Relaxed structures: amorphous La0.8P0.2O1.7 on GaN

The learned potential PET-MAD made the insulator by melting and quenching. DFT then relaxed each cell, the stacks only partly.

A periodic stack with two interfaces, and hydrogen caps where the channel is cut (Ga120H18La29N120O70P7), relaxed in r2SCAN:
364
Lattice="9.5674 5.5237 0 -9.5674 5.5237 0 0 0 46.784" pbc="T T T"
Ga 1.661 2.721 0.035
Ga -3.268 5.554 0.006
Ga -9.549 5.517 0.072
Ga -6.376 5.48 0.055
Ga 3.172 5.501 0.071
Ga 6.34 5.515 0.145
Ga -4.775 8.278 0.079
Ga 1.581 8.263 0.139
N -3.176 1.835 0.636
N 0.032 1.827 0.646
N -1.644 4.565 0.556
N 1.567 4.594 0.613
N 7.973 4.624 0.64
N -0.023 7.317 0.597
N 3.202 7.35 0.617
N -4.814 4.57 0.683
N 4.753 4.586 0.728
N -6.32 7.309 0.686
N -3.172 7.395 0.656
N 1.588 10.111 0.715
Ga -1.6 4.596 2.534
Ga -0.002 1.844 2.59
Ga -3.184 1.853 2.581
Ga -7.971 4.607 2.637
Ga -4.787 4.597 2.6
Ga 1.581 4.607 2.573
Ga 4.777 4.599 2.646
Ga -0.013 7.348 2.563
Ga -6.369 7.355 2.617
Ga -3.184 7.369 2.592
Ga 3.201 7.367 2.587
Ga -1.591 10.124 2.598
N 0 0 3.237
N -4.784 2.762 3.237
N -1.595 2.762 3.237
N 1.595 2.762 3.237
N 4.784 2.762 3.237
N -6.378 5.524 3.237
N -3.189 5.524 3.237
N 0 5.524 3.237
N 3.189 5.524 3.237
N 6.378 5.524 3.237
N -1.595 8.286 3.237
N 1.595 8.286 3.237
Ga 0 0 5.194
Ga -4.784 2.762 5.194
Ga -1.595 2.762 5.194
Ga 1.595 2.762 5.194
Ga 4.784 2.762 5.194
Ga -6.378 5.524 5.194
Ga -3.189 5.524 5.194
Ga 0 5.524 5.194
Ga 3.189 5.524 5.194
Ga 6.378 5.524 5.194
Ga -1.595 8.286 5.194
Ga 1.595 8.286 5.194
N -3.189 1.841 5.835
N 0 1.841 5.835
N 3.189 1.841 5.835
N -7.973 4.603 5.835
N -4.784 4.603 5.835
N -1.595 4.603 5.835
N 1.595 4.603 5.835
N 4.784 4.603 5.835
N 7.973 4.603 5.835
N -3.189 7.365 5.835
N 0 7.365 5.835
N 3.189 7.365 5.835
Ga -3.189 1.841 7.792
Ga 0 1.841 7.792
Ga 3.189 1.841 7.792
Ga -7.973 4.603 7.792
Ga -4.784 4.603 7.792
Ga -1.595 4.603 7.792
Ga 1.595 4.603 7.792
Ga 4.784 4.603 7.792
Ga 7.973 4.603 7.792
Ga -3.189 7.365 7.792
Ga 0 7.365 7.792
Ga 3.189 7.365 7.792
N 0 0 8.432
N -4.784 2.762 8.432
N -1.595 2.762 8.432
N 1.595 2.762 8.432
N 4.784 2.762 8.432
N -6.378 5.524 8.432
N -3.189 5.524 8.432
N 0 5.524 8.432
N 3.189 5.524 8.432
N 6.378 5.524 8.432
N -1.595 8.286 8.432
N 1.595 8.286 8.432
Ga 0 0 10.389
Ga -4.784 2.762 10.389
Ga -1.595 2.762 10.389
Ga 1.595 2.762 10.389
Ga 4.784 2.762 10.389
Ga -6.378 5.524 10.389
Ga -3.189 5.524 10.389
Ga 0 5.524 10.389
Ga 3.189 5.524 10.389
Ga 6.378 5.524 10.389
Ga -1.595 8.286 10.389
Ga 1.595 8.286 10.389
N -3.189 1.841 11.029
N 0 1.841 11.029
N 3.189 1.841 11.029
N -7.973 4.603 11.029
N -4.784 4.603 11.029
N -1.595 4.603 11.029
N 1.595 4.603 11.029
N 4.784 4.603 11.029
N 7.973 4.603 11.029
N -3.189 7.365 11.029
N 0 7.365 11.029
N 3.189 7.365 11.029
H -3.189 1.841 12.049
H 0 1.841 12.049
H 3.189 1.841 12.049
H -7.973 4.603 12.049
H -1.595 4.603 12.049
H 4.784 4.603 12.049
H -3.189 7.365 12.049
H 0 7.365 12.049
H 3.189 7.365 12.049
H -3.189 1.841 16.009
H 0 1.841 16.009
H 3.189 1.841 16.009
H -7.973 4.603 16.009
H -1.595 4.603 16.009
H 4.784 4.603 16.009
H -3.189 7.365 16.009
H 0 7.365 16.009
H 3.189 7.365 16.009
N -3.189 1.841 17.029
N 0 1.841 17.029
N 3.189 1.841 17.029
N -7.973 4.603 17.029
N -4.784 4.603 17.029
N -1.595 4.603 17.029
N 1.595 4.603 17.029
N 4.784 4.603 17.029
N 7.973 4.603 17.029
N -3.189 7.365 17.029
N 0 7.365 17.029
N 3.189 7.365 17.029
Ga 0 0 17.669
Ga -4.784 2.762 17.669
Ga -1.595 2.762 17.669
Ga 1.595 2.762 17.669
Ga 4.784 2.762 17.669
Ga -6.378 5.524 17.669
Ga -3.189 5.524 17.669
Ga 0 5.524 17.669
Ga 3.189 5.524 17.669
Ga 6.378 5.524 17.669
Ga -1.595 8.286 17.669
Ga 1.595 8.286 17.669
N 0 0 19.626
N -4.784 2.762 19.626
N -1.595 2.762 19.626
N 1.595 2.762 19.626
N 4.784 2.762 19.626
N -6.378 5.524 19.626
N -3.189 5.524 19.626
N 0 5.524 19.626
N 3.189 5.524 19.626
N 6.378 5.524 19.626
N -1.595 8.286 19.626
N 1.595 8.286 19.626
Ga -3.189 1.841 20.266
Ga 0 1.841 20.266
Ga 3.189 1.841 20.266
Ga -7.973 4.603 20.266
Ga -4.784 4.603 20.266
Ga -1.595 4.603 20.266
Ga 1.595 4.603 20.266
Ga 4.784 4.603 20.266
Ga 7.973 4.603 20.266
Ga -3.189 7.365 20.266
Ga 0 7.365 20.266
Ga 3.189 7.365 20.266
N -3.189 1.841 22.223
N 0 1.841 22.223
N 3.189 1.841 22.223
N -7.973 4.603 22.223
N -4.784 4.603 22.223
N -1.595 4.603 22.223
N 1.595 4.603 22.223
N 4.784 4.603 22.223
N 7.973 4.603 22.223
N -3.189 7.365 22.223
N 0 7.365 22.223
N 3.189 7.365 22.223
Ga 0 0 22.863
Ga -4.784 2.762 22.863
Ga -1.595 2.762 22.863
Ga 1.595 2.762 22.863
Ga 4.784 2.762 22.863
Ga -6.378 5.524 22.863
Ga -3.189 5.524 22.863
Ga 0 5.524 22.863
Ga 3.189 5.524 22.863
Ga 6.378 5.524 22.863
Ga -1.595 8.286 22.863
Ga 1.595 8.286 22.863
N 0 0 24.82
N -4.784 2.762 24.82
N -1.595 2.762 24.82
N 1.595 2.762 24.82
N 4.784 2.762 24.82
N -6.378 5.524 24.82
N -3.189 5.524 24.82
N 0 5.524 24.82
N 3.189 5.524 24.82
N 6.378 5.524 24.82
N -1.595 8.286 24.82
N 1.595 8.286 24.82
Ga 0.014 1.825 25.395
Ga -1.618 4.608 25.361
Ga 1.623 4.6 25.364
Ga 0.005 7.408 25.439
Ga 3.188 1.841 25.513
Ga -7.963 4.602 25.501
Ga -4.788 4.606 25.495
Ga 4.792 4.599 25.515
Ga 7.983 4.612 25.514
Ga -3.208 7.363 25.504
Ga 3.185 7.381 25.497
Ga 6.35 7.35 25.46
N -0.001 1.849 27.318
N -1.591 4.602 27.321
N 1.629 4.671 27.271
N -3.193 1.846 27.444
N -7.941 4.603 27.429
N -4.764 4.628 27.424
N -0.01 7.391 27.418
N 3.19 7.424 27.429
N 3.109 1.891 27.481
N 4.809 4.627 27.481
N -3.253 7.345 27.454
N -1.533 10.138 27.474
Ga 0.01 5.533 27.6
Ga -1.576 2.757 27.709
Ga 1.488 2.887 27.989
Ga 3.189 5.588 28.028
Ga 0.098 0.061 28.108
Ga -4.794 2.805 28.143
Ga -6.362 5.53 28.125
Ga -3.174 5.488 28.124
Ga -1.646 8.263 28.069
Ga 4.722 2.778 28.182
Ga 6.441 5.524 28.174
Ga 1.598 8.311 28.203
O 0.86 3.397 29.646
O 2.877 5.577 29.808
O 0.354 0.413 29.89
O -4.693 2.849 29.943
O -2.703 5.174 29.862
O -6.257 5.546 29.943
O -1.782 8.091 29.867
O 4.525 2.754 30.024
O 6.602 5.532 29.993
O 1.422 8.324 30.009
La 0.796 5.422 30.926
La 2.252 1.91 30.959
La -0.881 9.906 31.043
La 4.636 5.147 31.22
La -3.29 7.028 31.27
La -6.433 3.72 31.418
La -2.915 3.339 31.462
O -0.883 4.245 32.192
O 2.073 4.154 32.26
O -4.158 4.969 32.402
O 4.475 7.179 32.457
O 5.791 3.5 32.555
O -0.999 7.601 32.612
O -7.056 6.109 32.823
O 1.001 9.09 32.765
O 8.233 5.38 33.054
P 0.181 7.99 33.525
O 1.113 6.79 33.785
La 0.416 4.203 34.081
La -8.909 5.654 34.314
La 6.709 4.292 34.389
La -5.15 5.849 34.459
La 3.985 7.008 34.649
O -0.322 8.719 34.802
O -5.865 3.696 34.855
O -0.171 2.257 35.115
O 6.13 6.544 35.234
O 4.362 4.161 35.437
O -0.98 5.584 35.634
O -2.778 7.481 35.563
O -6.844 6.166 35.858
O 1.919 4.05 36.091
O -3.361 5.154 36.251
P -2.249 6.219 36.267
La -2.39 2.757 36.505
P 3.377 4.335 36.58
O 0.288 10.801 36.659
O 3.311 5.837 36.996
La -6.896 3.982 37.095
La 1.256 1.863 37.273
La -0.926 9.109 37.368
O 0.917 7.94 37.539
O -1.788 6.618 37.706
O 3.598 3.455 37.817
La 0.631 5.658 37.777
O -4.914 2.955 37.855
O -0.443 3.554 37.878
O -2.463 1.548 38.336
La 4.899 6.486 38.934
O -6.855 5.154 39.066
O -2.624 9.095 39.283
O 1.294 2.078 39.612
O -0.589 10.456 39.576
O 2.447 5.47 39.878
La -1.199 2.594 40.007
La -4.826 4.372 40.032
O -2.516 4.474 40.112
O 0.137 6.353 40.159
P 7.687 4.468 40.304
La 3.231 3.027 40.366
La -2.351 6.77 40.355
O 4.234 7.744 40.608
O 6.814 5.646 40.727
O -4.635 6.975 40.748
P 1.337 5.754 40.935
La -8.209 5.64 40.953
O 0.923 4.375 41.492
O -1.487 9.173 41.561
O -0.332 1.414 42.039
O 1.741 6.683 42.078
O 2.545 1.859 42.216
O -5.032 4.496 42.436
O -3.223 2.134 42.58
O -2.308 6.283 42.588
La 3.97 7.714 42.903
O 4.824 4.701 42.961
O 1.494 9.804 42.985
La 7.518 5.911 43.19
La -4.98 6.671 43.228
La 0.731 3.024 43.531
La -0.469 7.305 43.493
La -2.795 4.093 43.718
P 4.725 4.624 44.465
P 1.558 10.019 44.48
O -0.153 5.341 44.787
O -1.374 2.431 44.857
O -4.6 2.847 44.917
O -1.553 8.508 44.924
O 4.784 3.161 44.978
O -6.728 5.221 44.953
O 3.464 5.376 44.966
O 1.551 8.555 45.044
O 0.315 10.825 44.961
O 2.057 2.546 45.088
O 5.972 5.368 45.066
O -3.748 5.759 45.054
Ga -0.048 5.463 46.629
Ga -1.564 2.69 46.685
Ga -4.758 2.769 46.7
Ga -1.605 8.308 46.709

A periodic stack with two interfaces, and hydrogen caps where the channel is cut (Ga120H18La29N120O70P7), relaxed in r2SCAN:
364
Lattice="9.5674 5.5237 0 -9.5674 5.5237 0 0 0 45.9733" pbc="T T T"
Ga 1.59 2.637 0.044
Ga -4.744 2.759 0.048
Ga 3.27 5.62 0.042
Ga -3.12 5.552 0.12
Ga -1.581 2.765 0.228
Ga -6.42 5.491 0.419
N 0.107 7.356 0.511
N 1.68 4.549 0.582
N 4.824 4.594 0.599
N 7.938 4.583 0.584
N 6.379 7.326 0.644
N -3.144 7.378 0.618
N -0.016 1.806 0.691
N -4.756 4.613 0.653
N -1.526 4.638 0.689
N -6.346 7.341 0.724
N 3.232 7.44 0.685
N 1.53 10.157 0.741
Ga 1.603 4.601 2.55
Ga 4.8 4.608 2.546
Ga 7.954 4.6 2.528
Ga 0.014 7.362 2.505
Ga 0.004 1.826 2.623
Ga -4.765 4.593 2.649
Ga -1.571 4.617 2.62
Ga 6.372 7.336 2.589
Ga -3.178 7.383 2.576
Ga 3.185 7.376 2.611
Ga 3.197 1.864 2.654
Ga 1.557 10.115 2.657
N 0 0 3.237
N -4.784 2.762 3.237
N -1.595 2.762 3.237
N 1.595 2.762 3.237
N 4.784 2.762 3.237
N -6.378 5.524 3.237
N -3.189 5.524 3.237
N 0 5.524 3.237
N 3.189 5.524 3.237
N 6.378 5.524 3.237
N -1.595 8.286 3.237
N 1.595 8.286 3.237
Ga 0 0 5.194
Ga -4.784 2.762 5.194
Ga -1.595 2.762 5.194
Ga 1.595 2.762 5.194
Ga 4.784 2.762 5.194
Ga -6.378 5.524 5.194
Ga -3.189 5.524 5.194
Ga 0 5.524 5.194
Ga 3.189 5.524 5.194
Ga 6.378 5.524 5.194
Ga -1.595 8.286 5.194
Ga 1.595 8.286 5.194
N -3.189 1.841 5.835
N 0 1.841 5.835
N 3.189 1.841 5.835
N -7.973 4.603 5.835
N -4.784 4.603 5.835
N -1.595 4.603 5.835
N 1.595 4.603 5.835
N 4.784 4.603 5.835
N 7.973 4.603 5.835
N -3.189 7.365 5.835
N 0 7.365 5.835
N 3.189 7.365 5.835
Ga -3.189 1.841 7.792
Ga 0 1.841 7.792
Ga 3.189 1.841 7.792
Ga -7.973 4.603 7.792
Ga -4.784 4.603 7.792
Ga -1.595 4.603 7.792
Ga 1.595 4.603 7.792
Ga 4.784 4.603 7.792
Ga 7.973 4.603 7.792
Ga -3.189 7.365 7.792
Ga 0 7.365 7.792
Ga 3.189 7.365 7.792
N 0 0 8.432
N -4.784 2.762 8.432
N -1.595 2.762 8.432
N 1.595 2.762 8.432
N 4.784 2.762 8.432
N -6.378 5.524 8.432
N -3.189 5.524 8.432
N 0 5.524 8.432
N 3.189 5.524 8.432
N 6.378 5.524 8.432
N -1.595 8.286 8.432
N 1.595 8.286 8.432
Ga 0 0 10.389
Ga -4.784 2.762 10.389
Ga -1.595 2.762 10.389
Ga 1.595 2.762 10.389
Ga 4.784 2.762 10.389
Ga -6.378 5.524 10.389
Ga -3.189 5.524 10.389
Ga 0 5.524 10.389
Ga 3.189 5.524 10.389
Ga 6.378 5.524 10.389
Ga -1.595 8.286 10.389
Ga 1.595 8.286 10.389
N -3.189 1.841 11.029
N 0 1.841 11.029
N 3.189 1.841 11.029
N -7.973 4.603 11.029
N -4.784 4.603 11.029
N -1.595 4.603 11.029
N 1.595 4.603 11.029
N 4.784 4.603 11.029
N 7.973 4.603 11.029
N -3.189 7.365 11.029
N 0 7.365 11.029
N 3.189 7.365 11.029
H -3.189 1.841 12.049
H 0 1.841 12.049
H 3.189 1.841 12.049
H -7.973 4.603 12.049
H -1.595 4.603 12.049
H 4.784 4.603 12.049
H -3.189 7.365 12.049
H 0 7.365 12.049
H 3.189 7.365 12.049
H -3.189 1.841 16.009
H 0 1.841 16.009
H 3.189 1.841 16.009
H -7.973 4.603 16.009
H -1.595 4.603 16.009
H 4.784 4.603 16.009
H -3.189 7.365 16.009
H 0 7.365 16.009
H 3.189 7.365 16.009
N -3.189 1.841 17.029
N 0 1.841 17.029
N 3.189 1.841 17.029
N -7.973 4.603 17.029
N -4.784 4.603 17.029
N -1.595 4.603 17.029
N 1.595 4.603 17.029
N 4.784 4.603 17.029
N 7.973 4.603 17.029
N -3.189 7.365 17.029
N 0 7.365 17.029
N 3.189 7.365 17.029
Ga 0 0 17.669
Ga -4.784 2.762 17.669
Ga -1.595 2.762 17.669
Ga 1.595 2.762 17.669
Ga 4.784 2.762 17.669
Ga -6.378 5.524 17.669
Ga -3.189 5.524 17.669
Ga 0 5.524 17.669
Ga 3.189 5.524 17.669
Ga 6.378 5.524 17.669
Ga -1.595 8.286 17.669
Ga 1.595 8.286 17.669
N 0 0 19.626
N -4.784 2.762 19.626
N -1.595 2.762 19.626
N 1.595 2.762 19.626
N 4.784 2.762 19.626
N -6.378 5.524 19.626
N -3.189 5.524 19.626
N 0 5.524 19.626
N 3.189 5.524 19.626
N 6.378 5.524 19.626
N -1.595 8.286 19.626
N 1.595 8.286 19.626
Ga -3.189 1.841 20.266
Ga 0 1.841 20.266
Ga 3.189 1.841 20.266
Ga -7.973 4.603 20.266
Ga -4.784 4.603 20.266
Ga -1.595 4.603 20.266
Ga 1.595 4.603 20.266
Ga 4.784 4.603 20.266
Ga 7.973 4.603 20.266
Ga -3.189 7.365 20.266
Ga 0 7.365 20.266
Ga 3.189 7.365 20.266
N -3.189 1.841 22.223
N 0 1.841 22.223
N 3.189 1.841 22.223
N -7.973 4.603 22.223
N -4.784 4.603 22.223
N -1.595 4.603 22.223
N 1.595 4.603 22.223
N 4.784 4.603 22.223
N 7.973 4.603 22.223
N -3.189 7.365 22.223
N 0 7.365 22.223
N 3.189 7.365 22.223
Ga 0 0 22.863
Ga -4.784 2.762 22.863
Ga -1.595 2.762 22.863
Ga 1.595 2.762 22.863
Ga 4.784 2.762 22.863
Ga -6.378 5.524 22.863
Ga -3.189 5.524 22.863
Ga 0 5.524 22.863
Ga 3.189 5.524 22.863
Ga 6.378 5.524 22.863
Ga -1.595 8.286 22.863
Ga 1.595 8.286 22.863
N 0 0 24.82
N -4.784 2.762 24.82
N -1.595 2.762 24.82
N 1.595 2.762 24.82
N 4.784 2.762 24.82
N -6.378 5.524 24.82
N -3.189 5.524 24.82
N 0 5.524 24.82
N 3.189 5.524 24.82
N 6.378 5.524 24.82
N -1.595 8.286 24.82
N 1.595 8.286 24.82
Ga -1.61 4.612 25.362
Ga 4.781 4.602 25.425
Ga 3.184 7.371 25.449
Ga 0.013 1.838 25.461
Ga -3.177 1.86 25.484
Ga -4.801 4.608 25.464
Ga 1.591 4.606 25.468
Ga -6.378 7.35 25.491
Ga -3.184 7.371 25.483
Ga -0.017 7.359 25.489
Ga -1.586 10.123 25.479
Ga 1.583 10.112 25.53
N -1.719 4.648 27.23
N 0.058 1.875 27.405
N -4.869 4.603 27.387
N 1.578 4.636 27.434
N 4.775 4.625 27.361
N 7.96 4.618 27.422
N -0.105 7.297 27.443
N -3.217 7.393 27.446
N 3.185 7.364 27.376
N -3.112 1.908 27.506
N -6.371 7.324 27.459
N 1.511 10.043 27.505
Ga -4.817 2.782 28.04
Ga 4.763 2.784 27.999
Ga -1.429 2.922 27.955
Ga -0.143 5.42 27.998
Ga -3.279 5.517 27.989
Ga 3.186 5.557 27.972
Ga 6.384 5.552 27.953
Ga 1.634 2.782 28.104
Ga 1.514 8.125 28.124
Ga -0.035 0.039 28.158
Ga -6.45 5.45 28.17
Ga -1.622 8.318 28.16
O -0.578 4.205 29.5
O -3.296 5.357 29.796
O 1.534 7.343 29.804
O -0.344 0.415 29.903
O 1.96 2.961 29.88
O 4.892 3.166 29.93
O 3.533 5.316 29.886
O 6.053 5.428 29.854
O 4.674 8.246 29.85
O -6.663 5.28 29.988
O -1.69 8.476 29.981
P 4.822 4.647 30.417
La -2.968 3.288 30.973
La 1.208 4.913 30.971
La 2.818 8.697 31.197
La -2.835 6.962 31.323
La 2.371 1.464 31.522
La 8.001 4.959 31.487
O 4.902 4.719 31.931
O 0.424 9.194 32.376
O 1.3 3.288 32.535
O -2.301 4.895 32.495
O -4.739 3.232 32.599
O -4.915 6.965 32.618
O 2.733 6.628 32.692
O 0.338 0.605 32.834
O -2.415 1.596 32.766
O -2.417 8.726 33.075
P 0.858 10.3 33.344
O -7.171 4.795 33.376
O 0.474 5.804 33.389
La -0.765 3.135 33.791
P 1.851 6.245 33.906
La 5.08 6.942 33.9
La 5.071 3.144 33.996
La -4.151 4.979 34.194
O 2.659 5.228 34.748
O 0.256 10.05 34.747
O 1.63 7.476 34.829
La -0.997 7.636 34.952
O -3.267 7.076 35.212
O -2.371 3.986 35.324
O 4.498 8.328 35.61
O -5.89 6.006 35.746
O -0.191 2.161 35.843
La 2.418 9.569 35.995
O 5.984 5.181 36.069
O -0.216 5.908 36.319
O 4.263 3.391 36.381
La 2.007 2.1 36.635
La 8.552 5.574 36.75
O -0.874 8.847 36.971
P 5.162 4.408 37.136
La 1.849 6.045 37.085
La -1.19 4.165 37.329
La -4.296 6.709 37.368
O -8.407 5.58 37.511
O 2.516 8.191 37.788
O 1.386 3.919 37.927
O 4.226 5.372 37.898
O 6.008 3.626 38.145
La 4.756 7.861 38.077
O -2.168 1.811 38.188
O -4.965 4.605 38.482
O -2.39 6.091 38.464
O -6.342 7.239 38.693
La -1.22 8.01 39.26
La -7.127 5.072 39.604
O 0.828 6.215 39.609
P -2.058 2.124 39.727
O -1.576 3.601 39.809
La 2.983 3.673 39.848
O 3.24 6.888 40.11
O -3.517 2.052 40.237
O 1.217 8.55 40.297
O -1.113 1.186 40.423
La -3.652 5.144 40.475
P 1.775 7.116 40.455
O -1.937 6.616 41.235
O -1.471 9.29 41.157
O -5.612 4.239 41.413
O 1.341 3.451 41.511
O -4.918 6.948 41.468
O 4.288 4.529 41.688
O -8.062 5.663 41.765
La -0.377 5.168 41.867
O 1.556 6.746 41.945
O -2.642 3.701 42.267
La 4.727 6.711 42.404
La -3.294 8.546 42.441
La -0.078 1.57 42.607
La 0.338 9.051 42.727
La -6.098 5.701 43.028
La 2.681 4.009 43.377
P -2.922 3.729 43.747
O 6.222 5.573 43.876
O 0.292 5.064 44.045
O -1.487 8.188 44.025
O -4.263 3.038 44.136
O -0.176 10.941 44.118
O 1.642 2.102 44.247
O -3.048 5.196 44.216
O 3.395 6.006 44.227
O -5.008 8.035 44.158
O -1.736 2.935 44.337
O 2.232 9.118 44.257
Ga 6.385 5.496 45.7
Ga 0.097 5.48 45.813
Ga -1.532 8.278 45.838
Ga 9.523 5.503 45.924
Ga -4.769 8.263 45.945
Ga 1.715 8.385 45.865
